Relaxed crystal structures

Ti2Ta3AlC4 (P-6m2), relaxed in r2SCAN:
{"group": "P-6m2", "cell": {"a": 3.081, "c": 14.587}, "sites": [["Ta", "1a", 0, 0, 0], ["C", "2h", "1/3", "2/3", 0.0919], ["Ti", "2i", "2/3", "1/3", 0.1757], ["C", "2g", 0, 0, 0.2646], ["Ta", "2h", "1/3", "2/3", 0.3472], ["Al", "1f", "2/3", "1/3", 0.5]]}

Ti2Ta4Al2C5 (R-3m), relaxed in r2SCAN:
{"group": "R-3m", "cell": {"a": 3.107, "c": 58.1}, "sites": [["C", "3a", 0, 0, 0], ["Ta", "6c", 0, 0, 0.3104], ["C", "6c", 0, 0, 0.3777], ["Ti", "6c", 0, 0, 0.0657], ["C", "6c", 0, 0, 0.2452], ["Ta", "6c", 0, 0, 0.4413], ["Al", "6c", 0, 0, 0.147]]}

Ti2W4Al2C5 (R3m), relaxed in r2SCAN:
{"group": "R3m", "cell": {"a": 2.97, "c": 59.197}, "sites": [["C", "3a", 0, 0, 0], ["W", "3a", 0, 0, 0.6904], ["W", "3a", 0, 0, 0.6429], ["C", "3a", 0, 0, 0.0457], ["C", "3a", 0, 0, 0.9542], ["Ti", "3a", 0, 0, 0.4008], ["Ti", "3a", 0, 0, 0.2657], ["C", "3a", 0, 0, 0.7558], ["C", "3a", 0, 0, 0.5775], ["W", "3a", 0, 0, 0.1101], ["W", "3a", 0, 0, 0.8897], ["Al", "3a", 0, 0, 0.4801], ["Al", "3a", 0, 0, 0.186]]}

Ti2W4Al2C5 (P-6m2), relaxed in r2SCAN:
{"group": "P-6m2", "cell": {"a": 2.977, "c": 19.931}, "sites": [["C", "1a", 0, 0, 0], ["W", "2i", "2/3", "1/3", 0.0705], ["C", "2g", 0, 0, 0.1357], ["Ti", "2h", "1/3", "2/3", 0.2003], ["C", "2i", "2/3", "1/3", 0.2645], ["W", "2g", 0, 0, 0.327], ["Al", "2h", "1/3", "2/3", 0.435]]}

HeAl8 (Fm-3m), relaxed in r2SCAN:
{"group": "Fm-3m", "cell": {"a": 8.243}, "sites": [["He", "4a", 0, 0, 0], ["Al", "24e", 0.2662, 0, 0], ["Al", "8c", 0.25, 0.25, 0.25]]}

Ti4WCuC4 (P-6m2), relaxed in r2SCAN:
{"group": "P-6m2", "cell": {"a": 3.041, "c": 13.998}, "sites": [["W", "1a", 0, 0, 0], ["C", "2h", "1/3", "2/3", 0.0915], ["Ti", "2i", "2/3", "1/3", 0.181], ["C", "2g", 0, 0, 0.2742], ["Ti", "2h", "1/3", "2/3", 0.356], ["Cu", "1f", "2/3", "1/3", 0.5]]}

Ti2W3CuC4 (P-6m2), relaxed in r2SCAN:
{"group": "P-6m2", "cell": {"a": 2.979, "c": 14.476}, "sites": [["W", "1a", 0, 0, 0], ["C", "2h", "1/3", "2/3", 0.0908], ["Ti", "2i", "2/3", "1/3", 0.1801], ["C", "2g", 0, 0, 0.2685], ["W", "2h", "1/3", "2/3", 0.353], ["Cu", "1f", "2/3", "1/3", 0.5]]}

TiTa2Al2C4 (R-3m), relaxed in r2SCAN:
{"group": "R-3m", "cell": {"a": 3.142, "c": 36.725}, "sites": [["Ti", "3a", 0, 0, 0], ["C", "6c", 0, 0, 0.3675], ["Ta", "6c", 0, 0, 0.2669], ["C", "6c", 0, 0, 0.105], ["Al", "6c", 0, 0, 0.4642]]}

Ti2Ta2Al2C5 (R-3m), relaxed in r2SCAN:
{"group": "R-3m", "cell": {"a": 3.125, "c": 44.228}, "sites": [["C", "3a", 0, 0, 0], ["Ta", "6c", 0, 0, 0.3039], ["C", "6c", 0, 0, 0.3917], ["Ti", "6c", 0, 0, 0.0864], ["C", "6c", 0, 0, 0.2176], ["Al", "6c", 0, 0, 0.4703]]}

Ti2W4Al2C5 (P-6m2), relaxed in PBEsol:
{"group": "P-6m2", "cell": {"a": 2.964, "c": 19.848}, "sites": [["C", "1a", 0, 0, 0], ["W", "2i", "2/3", "1/3", 0.0706], ["C", "2g", 0, 0, 0.1355], ["Ti", "2h", "1/3", "2/3", 0.2002], ["C", "2i", "2/3", "1/3", 0.2639], ["W", "2g", 0, 0, 0.3261], ["Al", "2h", "1/3", "2/3", 0.4348]]}

Ti2W2Al2C5 (P-6m2), relaxed in PBEsol:
{"group": "P-6m2", "cell": {"a": 3.015, "c": 14.982}, "sites": [["C", "1a", 0, 0, 0], ["W", "2i", "2/3", "1/3", 0.0935], ["C", "2g", 0, 0, 0.1773], ["Ti", "2h", "1/3", "2/3", 0.26], ["C", "2i", "2/3", "1/3", 0.3459], ["Al", "2g", 0, 0, 0.4128]]}

Ti2WAl2C4 (P-6m2), relaxed in r2SCAN:
{"group": "P-6m2", "cell": {"a": 3.066, "c": 12.201}, "sites": [["W", "1a", 0, 0, 0], ["C", "2h", "1/3", "2/3", 0.1048], ["Ti", "2i", "2/3", "1/3", 0.2058], ["C", "2g", 0, 0, 0.3124], ["Al", "2h", "1/3", "2/3", 0.3927]]}

Ti2WAl2C4 (R-3m), relaxed in r2SCAN:
{"group": "R-3m", "cell": {"a": 3.094, "c": 36.264}, "sites": [["W", "3a", 0, 0, 0], ["C", "6c", 0, 0, 0.3678], ["Ti", "6c", 0, 0, 0.2653], ["C", "6c", 0, 0, 0.104], ["Al", "6c", 0, 0, 0.4637]]}

Ti2WAl2C4 (P63/mmc), relaxed in r2SCAN:
{"group": "P6_3/mmc", "cell": {"a": 3.043, "c": 24.308}, "sites": [["Al", "4f", "1/3", "2/3", 0.0508], ["C", "4f", "1/3", "2/3", 0.5931], ["Ti", "4e", 0, 0, 0.1462], ["C", "4f", "1/3", "2/3", 0.1972], ["W", "2d", "1/3", "2/3", 0.75]]}
